Relaxed structures from a DFT study of these cases:
- Ta (Im-3m)
- pseudomorphic Ta on Mo(110)

They can include metastable forms and reference structures, such as a clean host or a free molecule. Learned potentials proposed many of the starting structures, and made any amorphous part.

Whole layers (Mo8Ta), relaxed in r2SCAN+rVV10 with the first 2 atoms held:
9
Lattice="2.7222 0 0 1.8148 2.5665 0 0 0 37.6" pbc="T T F"
Mo 0 0 2
Mo 0.907 1.283 4.223
Mo 0.001 0 6.449
Mo 0.91 1.283 8.676
Mo 0.004 0 10.896
Mo 0.912 1.284 13.126
Mo 0.006 0.001 15.344
Mo 0.914 1.285 17.559
Ta 0.007 0.001 19.818

Whole layers (Mo8Ta), relaxed in PBEsol with the first 2 atoms held:
9
Lattice="2.7103 0 0 1.8069 2.5553 0 0 0 37.4361" pbc="T T F"
Mo 0 0 1.991
Mo 0.903 1.278 4.204
Mo 1.807 2.555 6.418
Mo 0.904 1.277 8.633
Mo 1.808 2.554 10.844
Mo 0.905 1.276 13.066
Mo 1.808 2.553 15.275
Mo 0.905 1.275 17.479
Ta 1.808 2.553 19.724

Whole layers (Mo8Ta), relaxed in rev-vdW-DF2 with the first 2 atoms held:
9
Lattice="2.7268 0 0 1.8179 2.5708 0 0 0 37.6635" pbc="T T F"
Mo 0 0 2.003
Mo 0.909 1.285 4.23
Mo 1.818 2.57 6.457
Mo 0.909 1.284 8.686
Mo 1.818 2.569 10.909
Mo 0.909 1.284 13.144
Mo 1.818 2.569 15.366
Mo 0.909 1.283 17.584
Ta 1.818 2.568 19.843

Whole layers (Mo8Ta), relaxed in RPBE with the first 2 atoms held:
9
Lattice="2.7495 0 0 1.833 2.5923 0 0 0 37.9779" pbc="T T F"
Mo 0 0 2.02
Mo 0.917 1.296 4.265
Mo 1.833 2.592 6.512
Mo 0.917 1.295 8.76
Mo 1.834 2.591 11.002
Mo 0.918 1.295 13.256
Mo 1.834 2.59 15.496
Mo 0.918 1.294 17.733
Ta 1.835 2.59 20.013

Whole layers (Mo8Ta2), relaxed in r2SCAN+rVV10 with the first 2 atoms held:
10
Lattice="2.7222 0 0 1.8148 2.5665 0 0 0 37.6" pbc="T T F"
Mo 0 0 2
Mo 0.907 1.283 4.223
Mo 1.816 2.565 6.448
Mo 0.909 1.28 8.674
Mo 1.817 2.561 10.896
Mo 0.911 1.277 13.124
Mo 1.819 2.559 15.345
Mo 0.912 1.276 17.553
Ta 1.819 2.558 19.849
Ta 0.912 1.275 22.246

Whole layers (Mo8Ta2), relaxed in PBEsol with the first 2 atoms held:
10
Lattice="2.7103 0 0 1.8069 2.5553 0 0 0 37.4361" pbc="T T F"
Mo 0 0 1.991
Mo 0.903 1.278 4.204
Mo 1.807 2.555 6.418
Mo 0.903 1.277 8.632
Mo 1.806 2.554 10.845
Mo 0.903 1.276 13.063
Mo 1.806 2.553 15.275
Mo 0.904 1.276 17.474
Ta 1.808 2.554 19.762
Ta 0.905 1.276 22.142

Whole layers (Mo8Ta2), relaxed in rev-vdW-DF2 with the first 2 atoms held:
10
Lattice="2.7268 0 0 1.8179 2.5708 0 0 0 37.6635" pbc="T T F"
Mo 0 0 2.003
Mo 0.909 1.285 4.23
Mo 1.818 2.57 6.457
Mo 0.909 1.285 8.685
Mo 1.817 2.57 10.911
Mo 0.908 1.284 13.141
Mo 1.817 2.57 15.367
Mo 0.909 1.285 17.58
Ta 1.818 2.57 19.881
Ta 0.91 1.284 22.276

Whole layers (Mo8Ta2), relaxed in RPBE with the first 2 atoms held:
10
Lattice="2.7495 0 0 1.833 2.5923 0 0 0 37.9779" pbc="T T F"
Mo 0 0 2.02
Mo 0.917 1.296 4.265
Mo 1.832 2.591 6.511
Mo 0.915 1.294 8.759
Mo 1.831 2.59 11.003
Mo 0.915 1.293 13.253
Mo 1.831 2.59 15.496
Mo 0.917 1.296 17.728
Ta 1.833 2.592 20.053
Ta 0.917 1.296 22.48

Whole layers (Mo8Ta3), relaxed in r2SCAN+rVV10 with the first 2 atoms held:
11
Lattice="2.7222 0 0 1.8148 2.5665 0 0 0 37.6" pbc="T T F"
Mo 0 0 2
Mo 0.907 1.283 4.223
Mo 1.815 2.566 6.448
Mo 0.908 1.282 8.674
Mo 1.815 2.566 10.896
Mo 0.908 1.282 13.125
Mo 1.815 2.565 15.346
Mo 0.907 1.281 17.551
Ta 1.814 2.562 19.852
Ta 0.909 1.28 22.28
Ta 1.816 2.564 24.679

Whole layers (Mo8Ta3), relaxed in PBEsol with the first 2 atoms held:
11
Lattice="2.7103 0 0 1.8069 2.5553 0 0 0 37.4361" pbc="T T F"
Mo 0 0 1.991
Mo 0.903 1.278 4.204
Mo 2.71 0.001 6.417
Mo 3.613 1.279 8.632
Mo 2.709 0.002 10.844
Mo 3.613 1.281 13.062
Mo 2.709 0.004 15.275
Mo 3.612 1.283 17.47
Ta 2.708 0.005 19.764
Ta 3.61 1.283 22.187
Ta 2.707 0.006 24.57

Whole layers (Mo8Ta3), relaxed in rev-vdW-DF2 with the first 2 atoms held:
11
Lattice="2.7268 0 0 1.8179 2.5708 0 0 0 37.6635" pbc="T T F"
Mo 0 0 2.003
Mo 0.909 1.285 4.23
Mo 2.726 0.001 6.456
Mo 3.635 1.287 8.684
Mo 2.726 0.002 10.909
Mo 3.634 1.288 13.141
Mo 2.725 0.003 15.367
Mo 3.633 1.289 17.576
Ta 2.724 0.004 19.883
Ta 3.632 1.29 22.32
Ta 2.722 0.005 24.719

Whole layers (Mo8Ta3), relaxed in RPBE with the first 2 atoms held:
11
Lattice="2.7495 0 0 1.833 2.5923 0 0 0 37.9779" pbc="T T F"
Mo 0 0 2.02
Mo 0.917 1.296 4.265
Mo 0 0 6.512
Mo 0.916 1.296 8.758
Mo 0 0 11.002
Mo 0.917 1.296 13.253
Mo 1.833 2.592 15.497
Mo 0.918 1.297 17.725
Ta 0.002 0.001 20.057
Ta 0.918 1.297 22.525
Ta 0.002 0 24.956

Whole layers (Mo8Ta), relaxed in r2SCAN+rVV10 with the first 2 atoms held:
9
Lattice="2.7222 0 0 1.8148 2.5665 0 0 0 37.6" pbc="T T F"
Mo 0 0 2
Mo 0.907 1.283 4.223
Mo 0.004 0.001 6.45
Mo 0.915 1.285 8.675
Mo 0.011 0.003 10.901
Mo 0.921 1.288 13.126
Mo 0.015 0.006 15.335
Ta 0.923 1.291 17.65
Mo 0.017 0.01 19.888

Whole layers (Mo8Ta), relaxed in PBEsol with the first 2 atoms held:
9
Lattice="2.7103 0 0 1.8069 2.5553 0 0 0 37.4361" pbc="T T F"
Mo 0 0 1.991
Mo 0.903 1.278 4.204
Mo 2.71 0.002 6.419
Mo 3.613 1.282 8.633
Mo 2.71 0.006 10.85
Mo 3.613 1.285 13.067
Mo 2.709 0.008 15.266
Ta 3.612 1.287 17.571
Mo 2.709 0.01 19.798

Whole layers (Mo8Ta), relaxed in rev-vdW-DF2 with the first 2 atoms held:
9
Lattice="2.7268 0 0 1.8179 2.5708 0 0 0 37.6635" pbc="T T F"
Mo 0 0 2.003
Mo 0.909 1.285 4.23
Mo 0.001 0.001 6.458
Mo 0.91 1.287 8.685
Mo 0.002 0.003 10.914
Mo 0.911 1.289 13.145
Mo 0.003 0.004 15.358
Ta 0.912 1.289 17.676
Mo 0.003 0.004 19.917

Whole layers (Mo8Ta), relaxed in RPBE with the first 2 atoms held:
9
Lattice="2.7495 0 0 1.833 2.5923 0 0 0 37.9779" pbc="T T F"
Mo 0 0 2.02
Mo 0.917 1.296 4.265
Mo 1.834 2.591 6.514
Mo 0.918 1.294 8.759
Mo 1.835 2.589 11.007
Mo 0.918 1.292 13.256
Mo 1.835 2.587 15.486
Ta 0.918 1.29 17.83
Mo 1.835 2.586 20.089
